Relaxed structures: F-43m CdTe(110) on R-3m NaHoS2(0001)

5 cells of CdTe(110) on 12 of NaHoS2(0001), with [1-11] along [11-20]; the film is strained by +4.4% and +2.2% in the plane and −2.7% along its normal. The learned potential PET-MAD placed the film on the substrate, for up to three pairs of terminations. DFT then relaxed up to 6 Å on each side of the interface, with the rest of the substrate held and the rest of the film rigid, and the same atoms of each slab alone.

The interface (50 Cd, 36 Ho, 36 Na, 72 S and 50 Te atoms), relaxed in r2SCAN+rVV10:
244
Lattice="5.8987 -10.2168 0 13.7636 3.4056 0 0 0 56" pbc="T T F"
Na 7.837 -6.828 7.109
Na 15.701 -6.828 7.109
Na 5.87 -3.422 7.109
Na 13.735 -3.422 7.109
Na 3.904 -0.016 7.109
Na 11.769 -0.016 7.109
S 9.82 -7.953 8.466
S 5.904 -7.942 8.523
S 13.769 -7.942 8.523
S 3.937 -4.536 8.523
S 7.854 -4.547 8.466
S 11.802 -4.536 8.523
S 15.719 -4.547 8.466
S 1.971 -1.13 8.523
S 5.888 -1.142 8.466
S 9.836 -1.13 8.523
S 13.752 -1.142 8.466
S 11.786 2.264 8.466
Ho 9.848 -5.668 9.991
Ho 17.713 -5.668 9.991
Ho 7.882 -2.263 9.991
Ho 15.746 -2.263 9.991
Ho 5.915 1.143 9.991
Ho 13.78 1.143 9.991
Ho 7.843 -9.094 10.05
Ho 5.877 -5.688 10.05
Ho 13.742 -5.688 10.05
Ho 3.911 -2.283 10.05
Ho 11.775 -2.283 10.05
Ho 9.809 1.123 10.05
S 7.884 -6.798 11.54
S 11.776 -6.823 11.543
S 15.749 -6.798 11.54
S 5.918 -3.392 11.54
S 9.81 -3.417 11.543
S 13.783 -3.392 11.54
S 17.675 -3.417 11.543
S 3.952 0.013 11.54
S 7.844 -0.011 11.543
S 11.817 0.013 11.54
S 15.709 -0.011 11.543
S 13.742 3.394 11.543
Na 5.899 -7.946 13.321
Na 9.831 -7.946 13.321
Na 13.764 -7.946 13.321
Na 3.932 -4.541 13.321
Na 7.865 -4.541 13.321
Na 11.797 -4.541 13.321
Na 15.73 -4.541 13.321
Na 1.966 -1.135 13.321
Na 5.899 -1.135 13.321
Na 9.831 -1.135 13.321
Na 13.764 -1.135 13.321
Na 11.797 2.27 13.321
S 7.865 -9.082 15.091
S 5.899 -5.676 15.091
S 9.831 -5.676 15.091
S 13.764 -5.676 15.091
S 17.696 -5.676 15.091
S 3.933 -2.27 15.091
S 7.865 -2.27 15.091
S 11.797 -2.27 15.091
S 15.73 -2.27 15.091
S 5.899 1.135 15.091
S 9.831 1.135 15.091
S 13.764 1.135 15.091
Ho 3.932 -6.811 16.596
Ho 7.865 -6.811 16.596
Ho 11.797 -6.811 16.596
Ho 15.73 -6.811 16.596
Ho 1.966 -3.406 16.596
Ho 5.899 -3.406 16.596
Ho 9.831 -3.406 16.596
Ho 13.764 -3.406 16.596
Ho 0 0 16.596
Ho 3.932 0 16.596
Ho 7.865 0 16.596
Ho 11.797 0 16.596
S 5.899 -7.946 18.102
S 9.831 -7.946 18.102
S 13.764 -7.946 18.102
S 3.932 -4.541 18.102
S 7.865 -4.541 18.102
S 11.797 -4.541 18.102
S 15.73 -4.541 18.102
S 1.966 -1.135 18.102
S 5.899 -1.135 18.102
S 9.831 -1.135 18.102
S 13.764 -1.135 18.102
S 11.797 2.27 18.102
Na 7.865 -9.082 19.871
Na 5.899 -5.676 19.871
Na 9.831 -5.676 19.871
Na 13.764 -5.676 19.871
Na 17.696 -5.676 19.871
Na 3.932 -2.27 19.871
Na 7.865 -2.27 19.871
Na 11.797 -2.27 19.871
Na 15.73 -2.27 19.871
Na 5.899 1.135 19.871
Na 9.831 1.135 19.871
Na 13.764 1.135 19.871
S 3.952 -6.813 21.645
S 1.968 -3.373 21.641
S 5.886 -3.396 21.636
S 9.849 -3.391 21.634
S 13.762 -3.42 21.646
S 5.907 -10.212 21.68
S 7.864 -6.838 21.665
S 11.813 -6.818 21.677
S 15.711 -6.824 21.685
S 3.9 0.006 21.689
S 7.866 0.027 21.668
S 11.769 0.015 21.659
Ho 3.906 -4.545 23.141
Ho 7.889 -4.522 23.116
Ho 13.775 -1.119 23.121
Ho 5.884 -7.956 23.189
Ho 13.741 -7.954 23.218
Ho 9.852 -7.933 23.185
Ho 11.782 -4.549 23.164
Ho 15.758 -4.521 23.152
Ho 1.93 -1.143 23.212
Ho 5.909 -1.121 23.152
Ho 9.795 -1.145 23.177
Ho 11.809 2.282 23.176
S 5.911 -5.662 24.617
S 9.84 -5.651 24.64
S 7.851 -2.283 24.644
S 11.786 -2.268 24.607
S 15.737 -2.242 24.63
S 13.784 -5.662 24.719
S 17.703 -5.66 24.662
S 3.909 -2.275 24.651
S 5.897 1.13 24.7
S 9.817 1.138 24.735
S 13.747 1.109 24.685
S 7.861 -9.067 24.779
Na 5.842 -3.41 26.012
Na 13.778 -3.324 25.985
Na 15.812 -6.785 26.135
Na 7.914 -6.705 26.07
Na 3.969 -0.054 26.137
Na 11.761 -0.058 26.099
Te 12.1 -6.749 28.145
Te 12.879 2.72 28.201
Te 5.438 -6.056 28.305
Te 5.934 -1.357 28.456
Te 12.615 -2.01 28.563
Cd 7.366 1.023 28.824
Cd 6.461 -8.622 28.893
Cd 14.135 0.325 28.942
Cd 13.543 -4.616 29.207
Cd 6.973 -3.879 29.213
Te 8.695 -8.832 30.642
Cd 17.33 -7.323 30.613
Cd 10.655 -6.694 30.576
Cd 3.885 -5.918 30.663
Te 15.873 -4.788 30.735
Te 2.493 -3.376 30.733
Cd 4.248 -1.113 30.693
Te 9.499 0.747 30.672
Te 9.23 -4.124 30.788
Cd 10.861 -1.769 30.75
Cd 6.998 -8.64 32.957
Te 12.279 -6.794 32.955
Te 5.594 -6.113 32.955
Cd 14.076 -4.553 32.957
Cd 7.391 -3.872 32.957
Te 12.672 -2.026 32.955
Te 5.987 -1.345 32.955
Cd 14.47 0.215 32.957
Cd 7.785 0.896 32.957
Te 13.066 2.742 32.955
Te 8.74 -8.837 35.201
Cd 17.222 -7.278 35.203
Cd 10.537 -6.597 35.203
Cd 3.852 -5.915 35.203
Te 15.818 -4.75 35.201
Te 9.133 -4.069 35.201
Te 2.448 -3.388 35.201
Cd 10.93 -1.829 35.203
Cd 4.245 -1.148 35.203
Te 9.526 0.698 35.201
Cd 6.998 -8.64 37.449
Te 12.279 -6.794 37.447
Te 5.594 -6.113 37.447
Cd 14.076 -4.553 37.449
Cd 7.391 -3.872 37.449
Te 12.672 -2.026 37.447
Te 5.987 -1.345 37.447
Cd 14.47 0.215 37.449
Cd 7.785 0.896 37.449
Te 13.066 2.742 37.447
Te 8.74 -8.837 39.693
Cd 17.222 -7.278 39.695
Cd 10.537 -6.597 39.695
Cd 3.852 -5.915 39.695
Te 15.818 -4.75 39.693
Te 9.133 -4.069 39.693
Te 2.448 -3.388 39.693
Cd 10.93 -1.829 39.695
Cd 4.245 -1.148 39.695
Te 9.526 0.698 39.693
Cd 6.998 -8.64 41.941
Te 12.279 -6.794 41.939
Te 5.594 -6.113 41.939
Cd 14.076 -4.553 41.941
Cd 7.391 -3.872 41.941
Te 12.672 -2.026 41.939
Te 5.987 -1.345 41.939
Cd 14.47 0.215 41.941
Cd 7.785 0.896 41.941
Te 13.066 2.742 41.939
Te 8.74 -8.837 44.186
Cd 17.222 -7.278 44.187
Cd 10.537 -6.597 44.187
Cd 3.852 -5.915 44.187
Te 15.818 -4.75 44.186
Te 9.133 -4.069 44.186
Te 2.448 -3.388 44.186
Cd 10.93 -1.829 44.187
Cd 4.245 -1.148 44.187
Te 9.526 0.698 44.186
Te 12.315 -6.814 46.414
Te 5.63 -6.133 46.414
Te 12.708 -2.046 46.414
Te 6.023 -1.365 46.414
Te 13.101 2.722 46.414
Cd 7.027 -8.662 46.5
Cd 14.106 -4.576 46.5
Cd 7.42 -3.894 46.5
Cd 14.499 0.192 46.5
Cd 7.814 0.873 46.5
Cd 16.74 -7.239 48.05
Cd 10.055 -6.558 48.05
Cd 17.133 -2.471 48.05
Cd 10.448 -1.79 48.05
Cd 3.763 -1.109 48.05
Te 8.616 -8.84 48.815
Te 15.695 -4.754 48.815
Te 9.01 -4.072 48.815
Te 2.324 -3.391 48.815
Te 9.403 0.695 48.815

The strained slab of F-43m CdTe(110) alone (50 Cd and 50 Te atoms), relaxed in r2SCAN+rVV10:
100
Lattice="5.8987 -10.2168 0 13.7636 3.4056 0 0 0 33.6" pbc="T T F"
Te 12.162 -6.763 6.556
Te 5.478 -6.086 6.56
Te 12.555 -1.998 6.557
Te 5.872 -1.317 6.559
Te 12.948 2.769 6.561
Cd 6.528 -8.571 7.316
Cd 13.609 -4.482 7.315
Cd 6.923 -3.802 7.317
Cd 14 0.285 7.316
Cd 7.316 0.968 7.319
Cd 17.259 -7.281 8.875
Cd 10.576 -6.602 8.874
Cd 3.89 -5.92 8.875
Cd 10.969 -1.834 8.875
Cd 4.283 -1.153 8.874
Te 8.78 -8.842 8.96
Te 15.858 -4.753 8.96
Te 9.174 -4.074 8.961
Te 2.487 -3.393 8.96
Te 9.567 0.694 8.962
Cd 7.003 -8.649 11.185
Te 12.284 -6.803 11.184
Te 5.599 -6.122 11.184
Cd 14.081 -4.562 11.185
Cd 7.396 -3.881 11.185
Te 12.677 -2.035 11.184
Te 5.992 -1.354 11.184
Cd 14.475 0.206 11.185
Cd 7.789 0.887 11.185
Te 13.071 2.733 11.184
Te 8.745 -8.846 13.43
Cd 17.227 -7.286 13.431
Cd 10.542 -6.605 13.431
Cd 3.857 -5.924 13.431
Te 15.823 -4.759 13.43
Te 9.138 -4.078 13.43
Te 2.453 -3.397 13.43
Cd 10.935 -1.837 13.431
Cd 4.25 -1.156 13.431
Te 9.531 0.69 13.43
Cd 7.003 -8.649 15.678
Te 12.284 -6.803 15.676
Te 5.599 -6.122 15.676
Cd 14.081 -4.562 15.678
Cd 7.396 -3.881 15.678
Te 12.677 -2.035 15.676
Te 5.992 -1.354 15.676
Cd 14.475 0.206 15.678
Cd 7.789 0.887 15.678
Te 13.071 2.733 15.676
Te 8.745 -8.846 17.922
Cd 17.227 -7.286 17.924
Cd 10.542 -6.605 17.924
Cd 3.857 -5.924 17.924
Te 15.823 -4.759 17.922
Te 9.138 -4.078 17.922
Te 2.453 -3.397 17.922
Cd 10.935 -1.837 17.924
Cd 4.25 -1.156 17.924
Te 9.531 0.69 17.922
Cd 7.003 -8.649 20.17
Te 12.284 -6.803 20.168
Te 5.599 -6.122 20.168
Cd 14.081 -4.562 20.17
Cd 7.396 -3.881 20.17
Te 12.677 -2.035 20.168
Te 5.992 -1.354 20.168
Cd 14.475 0.206 20.17
Cd 7.789 0.887 20.17
Te 13.071 2.733 20.168
Te 8.745 -8.846 22.414
Cd 17.227 -7.286 22.416
Cd 10.542 -6.605 22.416
Cd 3.857 -5.924 22.416
Te 15.823 -4.759 22.414
Te 9.138 -4.078 22.414
Te 2.453 -3.397 22.414
Cd 10.935 -1.837 22.416
Cd 4.25 -1.156 22.416
Te 9.531 0.69 22.414
Te 12.32 -6.822 24.643
Te 5.634 -6.141 24.643
Te 12.713 -2.054 24.643
Te 6.028 -1.373 24.643
Te 13.106 2.713 24.643
Cd 7.032 -8.671 24.729
Cd 14.111 -4.584 24.729
Cd 7.425 -3.903 24.729
Cd 14.504 0.183 24.729
Cd 7.819 0.865 24.729
Cd 16.745 -7.248 26.279
Cd 10.059 -6.567 26.279
Cd 17.138 -2.48 26.279
Cd 10.453 -1.799 26.279
Cd 3.768 -1.118 26.279
Te 8.621 -8.849 27.044
Te 15.7 -4.762 27.044
Te 9.014 -4.081 27.044
Te 2.329 -3.4 27.044
Te 9.408 0.687 27.044
